Relaxed structures: GaSb/In0.4375Ga0.5625As0.5Sb0.5 on GaSb(110)

Each layer is strained to the substrate's lattice, and an alloy is one quasirandom cell.

A superlattice of the two layers (As16Ga50In14Sb48), relaxed in r2SCAN:
128
Lattice="8.6394 0 0 0 12.218 0 0 0 34.3846" pbc="T T T"
Ga 4.316 0.022 1.038
Ga 0.019 0.085 0.957
Sb 2.141 4.587 1.048
Sb 2.153 10.72 1.004
Sb 6.501 10.755 1.024
Sb 6.491 4.671 1.124
Ga 0.017 6.18 1.061
Ga 4.299 6.153 1.063
Sb 0.005 1.576 3.163
Sb 4.316 1.574 3.193
Ga 2.158 3.11 3.229
Ga 6.482 3.099 3.236
Sb 0.01 7.689 3.225
Sb 4.31 7.688 3.212
Ga 2.155 9.225 3.194
Ga 6.485 9.211 3.183
Ga 8.635 0.044 5.327
Ga 4.322 0.052 5.361
Sb 2.163 4.632 5.383
Sb 6.476 4.626 5.389
Ga 4.321 6.163 5.372
Ga 8.637 6.153 5.381
Sb 2.161 10.747 5.357
Sb 6.476 10.734 5.354
Sb 4.319 1.566 7.536
Sb 8.635 1.566 7.5
Ga 2.157 3.091 7.528
Ga 6.477 3.095 7.539
Sb 4.318 7.695 7.521
Sb 8.636 7.692 7.534
Ga 2.157 9.22 7.523
Ga 6.478 9.222 7.53
Ga 4.316 0.046 9.709
Ga 8.638 0.051 9.671
Sb 2.156 4.628 9.677
Sb 6.477 4.631 9.686
Ga 4.316 6.153 9.663
Ga 8.638 6.156 9.687
Sb 2.154 10.737 9.695
Sb 6.48 10.738 9.705
Sb 8.638 1.586 11.825
Ga 2.154 3.121 11.846
Ga 6.477 3.109 11.843
Sb 4.312 7.681 11.813
Sb 4.312 1.588 11.869
Sb 8.637 7.666 11.86
Ga 2.151 9.203 11.858
Ga 6.477 9.194 11.864
Ga 4.321 0.047 14.026
Ga 8.631 0.032 13.962
Sb 2.166 4.637 14.015
Sb 6.466 4.627 14.006
Ga 4.325 6.17 13.969
Ga 8.627 6.16 14.043
Sb 6.472 10.742 14.016
Sb 2.16 10.751 14.007
Sb 8.626 1.552 16.103
Ga 2.173 3.015 16.102
Ga 6.464 3.048 16.121
Sb 4.329 7.743 16.082
Sb 8.616 7.773 16.157
Ga 2.167 9.236 16.174
Ga 6.455 9.31 16.249
Sb 4.33 1.477 16.253
Sb 2.125 4.397 18.308
Sb 6.507 4.456 18.331
In 4.29 6.1 18.326
As 6.398 10.668 18.335
In 8.556 12.182 18.427
In 0.025 6.203 18.47
Sb 2.223 10.588 18.455
Ga 4.395 12.129 18.459
As 4.366 1.233 20.572
In 2.185 2.748 20.56
In 6.465 2.878 20.636
Sb 4.246 7.633 20.641
In 6.543 9.239 20.592
As 8.605 1.322 20.696
As 0.06 7.683 20.65
Ga 2.074 9.137 20.701
As 6.523 4.684 22.588
Ga 8.578 6.136 22.587
As 2.132 10.7 22.639
Ga 4.303 12.035 22.604
Sb 2.152 4.576 22.694
Ga 4.422 6.008 22.685
As 6.506 10.799 22.744
Ga 0.019 12.128 22.709
In 6.574 3 24.624
Ga 2.174 9.236 24.636
As 0.066 1.428 24.671
Ga 2.059 2.875 24.705
Sb 4.355 7.738 24.674
Sb 8.608 7.773 24.69
Ga 6.464 9.348 24.749
Sb 4.254 1.376 24.752
As 6.42 10.687 26.846
Sb 2.106 4.344 26.871
In 4.264 6.086 26.917
In 8.582 12.209 26.916
Sb 6.521 4.489 26.97
In 0.05 6.218 27.025
Sb 2.221 10.56 26.959
Ga 4.39 12.101 26.984
As 4.368 1.213 29.091
In 2.188 2.73 29.144
In 6.548 9.246 29.094
As 8.608 1.304 29.233
In 6.466 2.862 29.229
Sb 4.245 7.632 29.229
As 0.065 7.693 29.203
Ga 2.073 9.14 29.231
Ga 8.581 6.126 31.121
Ga 4.305 12.029 31.128
As 6.525 4.68 31.167
As 2.135 10.685 31.179
Sb 2.14 4.572 31.254
Ga 4.412 5.998 31.278
As 6.511 10.779 31.268
Ga 0.028 12.127 31.268
Sb 4.245 1.463 33.212
In 6.59 3.038 33.236
Ga 2.165 9.219 33.181
Ga 6.488 9.261 33.222
As 0.08 1.438 33.261
Ga 2.05 2.951 33.328
Sb 4.345 7.691 33.299
Sb 8.627 7.692 33.261
